Relaxed surfaces of Cu2SbAgS4 (I-4)

Miller indices refer to the conventional cell with roughly a = 5.5 Å, c = 11.0 Å. A slab's termination, or an adsorbate's site, needn't be the most stable one. Unless it was free, the lattice is the bulk crystal's, which may come from another functional.

A (102) slab (6 Ag, 12 Cu, 24 S and 6 Sb atoms), relaxed in r2SCAN+rVV10 with the first 16 atoms held:
48
Lattice="5.4546 0 0 0 15.5208 0 0 0 24.3248" pbc="T T F"
S 4.139 0.199 11.08
S 3.933 3.965 11.122
Cu 2.727 2.01 11.174
Cu 2.727 5.89 11.174
Sb 2.727 9.77 11.174
S 4.249 11.658 11.191
Ag 2.727 13.65 11.174
S 4.043 7.737 11.305
S 1.412 6.043 13.02
Sb 0 0.093 13.114
S 1.522 1.98 13.13
Ag 0 3.973 13.114
Cu 0 7.853 13.114
S 1.205 9.809 13.062
Cu 0 11.733 13.114
S 1.315 13.581 13.245
S 3.562 7.834 7.037
Sb 2.539 13.523 7.071
S 4.193 15.283 7.23
S 4.233 4.047 7.285
S 4.101 11.68 7.436
Ag 3.144 1.871 7.799
Cu 3.079 9.768 7.769
Cu 3.13 5.908 7.866
Ag 5.141 7.873 8.923
Cu 5.362 15.454 9.15
S 1.328 9.873 9.165
Cu 0 11.777 9.243
S 1.263 13.644 9.218
Sb 0.061 3.931 9.272
S 1.432 5.964 9.289
S 1.257 1.818 9.383
S 4.131 11.835 14.925
S 3.903 0.108 15.044
Sb 2.793 5.941 15.021
S 4.161 7.945 14.99
Cu 2.725 13.614 15.07
Cu 2.584 1.995 15.202
S 4.028 3.831 15.203
Ag 2.55 9.922 15.26
Cu 0.412 4.042 16.395
Cu 0.37 8.008 16.425
Ag 0.449 0.016 16.554
S 1.325 6.035 16.892
S 1.314 2.192 16.996
S 1.554 13.435 17.014
Sb 5.183 11.844 17.194
S 1.145 9.854 17.272

A (102) slab (12 Ag, 24 Cu, 48 S and 12 Sb atoms), relaxed in r2SCAN+rVV10 with the first 46 atoms held:
96
Lattice="5.4546 0 0 0 31.0417 0 0 0 26.0398" pbc="T T F"
Cu 0 0.046 10.949
Sb 0 3.927 10.949
Ag 0 7.807 10.949
Cu 0 11.687 10.949
S 1.205 13.643 10.897
Cu 0 15.567 10.949
Sb 0 19.447 10.949
Ag 0 23.328 10.949
Cu 0 27.208 10.949
S 1.205 29.164 10.897
S 1.522 5.814 10.966
S 1.522 21.335 10.966
S 1.315 1.894 11.08
S 1.315 17.415 11.08
S 4.139 0.199 12.795
S 3.933 3.965 12.837
S 4.139 15.72 12.795
S 3.933 19.486 12.837
Cu 2.727 2.01 12.889
Cu 2.727 5.89 12.889
Sb 2.727 9.77 12.889
S 4.249 11.658 12.905
Ag 2.727 13.65 12.889
Cu 2.727 17.53 12.889
Cu 2.727 21.411 12.889
Sb 2.727 25.291 12.889
S 4.249 27.179 12.905
Ag 2.727 29.171 12.889
S 4.043 7.737 13.02
S 4.043 23.258 13.02
S 1.412 6.043 14.735
S 1.412 21.563 14.735
Sb 0 0.093 14.829
S 1.522 1.98 14.845
Ag 0 3.973 14.829
Cu 0 7.853 14.829
S 1.205 9.809 14.777
Cu 0 11.733 14.829
Sb 0 15.614 14.829
S 1.522 17.501 14.845
Ag 0 19.494 14.829
Cu 0 23.374 14.829
S 1.205 25.33 14.777
Cu 0 27.254 14.829
S 1.315 13.581 14.96
S 1.315 29.102 14.96
S 1.643 4.12 7.882
S 5.114 3.956 8.462
Sb 2.573 13.473 8.813
Sb 2.561 29.219 8.808
Ag 2.731 2.102 8.87
S 4.231 19.555 8.922
Cu 2.504 5.888 8.972
S 3.8 7.602 9.016
S 4.223 15.234 9.031
S 3.814 23.432 9.01
S 4.07 0.054 9.137
S 4.114 11.575 9.127
S 4.133 27.354 9.096
Ag 3.175 17.365 9.437
Cu 3.192 9.594 9.474
Cu 3.23 21.458 9.534
Cu 3.201 25.412 9.491
S 1.411 25.425 10.836
S 1.419 9.879 10.851
S 4.134 27.331 16.64
Sb 2.942 5.898 16.652
S 4.073 8.161 16.695
S 4.198 11.923 16.698
Sb 2.793 21.462 16.737
S 4.162 23.46 16.711
S 3.932 0.061 16.772
Cu 2.755 13.757 16.752
S 3.943 15.709 16.77
Cu 2.726 29.108 16.787
Cu 2.616 1.926 16.936
S 4.097 3.694 16.929
Cu 2.544 17.558 16.931
S 4.029 19.361 16.915
Ag 2.415 10.124 16.994
Ag 2.542 25.428 16.985
Cu 0.179 7.229 17.755
Cu 0.462 3.958 18.064
Cu 0.42 19.507 18.118
Cu 0.371 23.493 18.148
Ag 0.498 0.002 18.281
Ag 0.502 15.506 18.259
Sb 0.4 11.417 18.42
S 1.548 5.88 18.642
S 1.325 21.52 18.605
S 1.66 13.406 18.725
S 1.564 28.919 18.733
S 1.41 2.149 18.772
S 1.355 17.69 18.78
Sb 5.184 27.34 18.91
S 1.138 25.344 18.994

A (110) slab (3 Ag, 6 Cu, 12 S and 3 Sb atoms), relaxed in r2SCAN+rVV10 with the first 8 atoms held:
24
Lattice="6.7341 0 0 -2.3159 6.3233 0 0 0 24.266" pbc="T T F"
S 4.468 4.031 11.057
Cu 0 0 11.203
Sb 2.209 3.162 11.203
S 2.17 0.742 11.349
Cu 3.367 0 13.131
S 5.54 0.656 13.054
Ag -1.158 3.162 13.131
S 1.183 4.057 13.209
S 2.023 0.783 7.088
Sb 6.424 0.048 7.187
S 4.371 3.919 7.45
Cu 2.451 2.83 7.84
Ag 3.28 0.097 9.101
Cu 5.541 3.13 9.215
S 0.967 3.858 9.219
S 5.669 0.856 9.411
S 2.221 0.92 14.892
Sb 6.682 0.048 15.082
Cu 2.096 3.203 15.231
S 4.33 3.942 15.219
Cu -0.671 3.226 16.407
Ag 1.05 5.723 16.413
S 5.461 1.024 16.848
S 1.267 3.539 17.274

A (112) slab (4 Ag, 8 Cu, 16 S and 4 Sb atoms), relaxed in r2SCAN+rVV10 with the first 16 atoms held:
32
Lattice="6.7341 0 0 0 7.7139 0 0 0 24.7803" pbc="T T F"
Cu 2.316 0 10.362
Ag 5.683 1.928 10.362
Sb 2.316 3.857 10.362
Cu 5.683 5.785 10.362
S 3.51 5.863 11.018
S 0.146 7.568 11.103
S 0.057 4.003 11.231
S 3.342 1.851 11.257
Sb 0.107 0 13.523
Cu 3.474 1.928 13.523
Cu 0.107 3.857 13.523
Ag 3.474 5.785 13.523
S 1.301 2.006 14.179
S 4.671 3.711 14.265
S 4.582 0.146 14.392
S 1.133 5.708 14.419
Sb 4.491 7.616 6.819
Ag 1.095 5.853 7.728
Cu 1.11 1.847 7.774
S 5.683 1.864 7.761
Cu 4.499 3.714 7.802
S 2.288 3.707 7.898
S 2.413 0.114 8.074
S 5.456 5.711 8.051
Sb 4.633 3.878 16.7
Cu 1.289 5.848 16.727
Cu 4.571 7.7 16.738
Ag 1.243 1.86 16.794
S 2.477 7.572 17.343
S 5.814 5.863 17.39
S 2.369 3.996 17.451
S 5.595 1.888 17.58

A (101) slab (6 Ag, 12 Cu, 24 S and 6 Sb atoms), relaxed in r2SCAN+rVV10 with the first 22 atoms held:
48
Lattice="6.7341 0 0 -2.3159 9.9744 0 0 0 29.0708" pbc="T T F"
S 1.194 4.119 11.424
S 3.403 9.106 11.424
Cu 4.525 0.979 12.09
Cu 0 5.966 12.09
S 2.355 0.395 12.571
S 4.564 5.383 12.571
Ag 1.158 2.47 13.313
Ag 3.367 7.457 13.313
S 5.551 1.842 13.956
S 1.026 6.829 13.956
Sb 4.525 3.961 14.535
Sb 0 8.949 14.535
S 2.266 3.523 15.3
S 4.475 8.511 15.3
Cu 5.683 0.466 15.758
Cu 1.158 5.453 15.758
S 3.51 0.11 16.314
S -1.015 5.097 16.314
Cu 2.316 1.957 16.981
Cu 4.525 6.944 16.981
S 0.146 1.374 17.461
S 2.355 6.361 17.461
S 2.172 9.057 7.539
S -0.109 4.19 7.599
Cu 6.266 0.073 8.156
Ag 3.736 1.102 8.7
Ag -1.109 6.063 8.832
S 3.182 5.826 8.988
S 1.218 0.999 9.074
Sb 0.014 3.068 9.598
Sb 2.23 7.865 9.666
S -0.055 7.571 10.424
S 4.504 2.589 10.452
Cu 3.361 4.538 10.831
Cu -1.188 9.522 10.838
Ag -0.805 3.548 18.322
Ag 1.422 8.521 18.366
S 3.477 2.889 18.692
S -1.039 7.861 18.707
Sb 2.279 4.882 19.398
Sb -2.07 9.954 19.452
Cu 3.118 1.242 20.061
Cu -1.277 6.162 20.062
S 0.143 4.532 20.398
S 2.394 9.722 20.38
Cu 2.762 7.678 20.812
S 3.58 5.76 21.236
S 1.371 0.815 21.293

A (211) slab (5 Ag, 10 Cu, 20 S and 5 Sb atoms), relaxed in r2SCAN+rVV10 with the first 14 atoms held:
40
Lattice="6.7341 0 0 0.1069 10.2392 0 0 0 25.8892" pbc="T T F"
Ag 1.158 3.655 10.948
S 2.277 9.607 11.129
Cu 0 0 11.543
S 1.122 5.947 11.964
Cu 5.683 6.584 12.139
S 0.05 2.069 12.542
Sb 4.525 2.929 12.734
S 5.815 8.713 12.921
Ag 3.474 9.513 13.33
S 4.486 5.226 13.511
Cu 2.316 5.858 13.925
S 3.331 1.565 14.346
Cu 1.158 2.202 14.521
S 2.366 7.926 14.924
S 3.024 3.382 7.346
S 2.356 1.403 7.79
Sb 6.513 1.576 7.755
Cu 1.62 4.828 8.183
S 1.42 7.037 8.181
S 6.467 3.764 8.807
Cu 4.231 4.257 9.09
Ag 6.014 7.993 9.067
S 5.591 0.137 9.542
Cu 3.332 0.681 9.712
S 4.547 6.299 10.108
Sb 2.346 7.289 10.36
S 3.442 2.755 10.656
Sb 6.82 8.793 15.098
S 1.335 4.34 15.3
S 6.5 0.894 15.818
Ag 5.711 5.017 15.78
Cu 4.338 1.435 16.51
S 5.459 7.412 16.582
Cu 3.284 8.144 17.097
Ag 1.658 0.622 17.204
S 4.555 3.514 17.364
Sb 2.227 4.084 17.615
Cu 0.508 6.922 17.639
S 3.817 10.116 17.986
S 2.446 6.436 18.378

A (123) slab (6 Ag, 12 Cu, 24 S and 6 Sb atoms), relaxed in r2SCAN+rVV10 with the first 18 atoms held:
48
Lattice="6.7341 0 0 -2.2091 11.995 0 0 0 26.4669" pbc="T T F"
Cu 5.683 3.527 11.134
S -0.92 11.64 11.266
Cu 2.316 1.667 11.642
S 2.366 9.571 11.859
Ag 3.474 11.801 12.151
S -1.087 7.833 12.555
Sb 0.107 9.941 12.659
S 2.277 6.166 12.922
Cu 3.474 8.081 13.167
S 5.815 4.199 13.3
Cu 0.107 6.221 13.676
S 2.366 2.13 13.892
Ag 3.474 4.36 14.184
S 5.647 0.392 14.588
Sb 0.107 2.5 14.692
S 0.068 10.72 14.955
Cu 3.474 0.64 15.2
S 3.605 8.753 15.333
S 3.712 2.231 7.061
S 0.13 0.403 7.795
Ag 1.608 2.289 8.385
Cu 4.151 3.788 8.441
S 1.162 10.614 8.439
Sb 4.648 0.625 8.606
S 4.494 9.041 8.878
S 1.416 7.031 9.137
Cu -1.022 10.841 9.093
Cu 2.428 9.089 9.585
S 4.643 5.194 9.962
Ag -0.816 7.513 10.048
S 1.123 3.309 10.536
Sb 2.312 5.449 10.627
S 4.496 1.591 10.864
Cu 4.601 10.77 15.725
S 0.225 6.962 15.819
Cu 1.296 5.21 16.534
Ag 1.394 9.18 16.525
S 3.459 5.011 16.696
Sb 4.721 7.124 16.77
S 0.197 3.35 17.002
Cu 4.712 3.269 17.119
S 3.752 1.306 17.399
Ag 1.356 1.277 17.712
S 4.665 11.223 17.962
Cu -0.738 9.557 18.664
S 1.424 9.73 18.92
S 4.886 7.679 18.996
Sb 2.57 11.832 19.139

A (213) slab (6 Ag, 12 Cu, 24 S and 6 Sb atoms), relaxed in r2SCAN+rVV10 with the first 18 atoms held:
48
Lattice="6.7341 0 0 2.2091 11.995 0 0 0 26.236" pbc="T T F"
S 5.719 0.929 10.903
Ag 1.158 4.747 11.266
S 2.355 2.551 11.435
Sb 4.525 6.608 11.775
S 5.551 4.437 12.11
Cu 7.892 8.468 12.283
S 2.266 6.52 12.651
Cu 4.525 10.328 12.791
S 5.719 8.37 12.936
Ag 5.683 0.194 13.3
S 2.355 9.992 13.468
Sb 2.316 2.054 13.808
S 5.551 11.878 14.143
Cu 5.683 3.914 14.316
S 6.791 1.966 14.685
Cu 2.316 5.774 14.825
S 3.51 3.816 14.97
Ag 5.683 7.635 15.333
Sb 6.684 3.78 7.346
S 6.654 11.378 7.401
Ag 3.303 1.525 7.706
S 0.882 1.665 7.932
S 4.531 3.514 8.541
Cu 3.302 5.293 8.781
S 1.133 5.445 8.8
Cu 6.681 7.22 9.293
S 4.465 7.101 9.362
Ag 3.438 9.292 9.746
Sb 6.717 11.17 9.682
Cu 1.098 1.192 10.122
S 7.765 8.983 10.059
Cu 4.557 2.893 10.736
S 4.486 11.24 10.665
S 6.864 5.44 15.513
Sb 2.316 9.58 15.85
S 3.345 7.361 16.108
Cu 5.528 11.637 16.432
S 6.717 9.59 16.591
Cu 6.685 1.204 16.879
S 3.423 11.28 17.111
Ag 3.341 3.116 17.443
S 4.595 1.026 17.488
Sb 6.699 4.801 17.871
Cu 3.073 6.305 18.001
Cu 7.161 8.03 17.961
S 1 2.726 18.26
S 4.514 4.895 18.815
S 7.9 6.444 19.181

A (103) slab (4 Ag, 8 Cu, 16 S and 4 Sb atoms), relaxed in r2SCAN+rVV10 with the first 12 atoms held:
32
Lattice="5.4546 0 0 -2.7273 9.8699 0 0 0 26.2884" pbc="T T F"
S 3.933 2.754 11.032
Cu 2.727 4.631 11.462
S -1.412 6.417 11.953
Sb 2.727 8.436 12.224
S 1.522 0.413 12.611
Ag 0 2.37 12.987
S 1.412 4.418 13.301
Cu 0 6.175 13.75
S 1.205 8.103 14.083
Cu 2.727 0.109 14.512
S 4.043 1.895 15.004
Sb 2.727 3.914 15.275
S 4.068 3.504 7.326
S -1.93 7.339 7.825
Cu 3.091 5.278 8.235
S 1.398 1.156 8.784
Cu -2.419 9.118 8.884
Sb -0.018 3.068 9.138
S 1.381 5.044 9.65
Ag -0.326 6.983 9.642
S 1.308 8.918 10.285
Cu 2.667 0.869 10.662
S -1.352 5.904 15.593
Ag 2.543 7.846 16.268
S -1.261 9.726 16.381
Cu -0.069 1.501 16.849
S 1.078 3.634 17.074
Cu 0.251 5.739 17.063
Ag 2.829 2.649 18.317
S 1.198 7.28 18.261
Sb -0.207 9.234 18.605
S 4.393 0.979 18.843
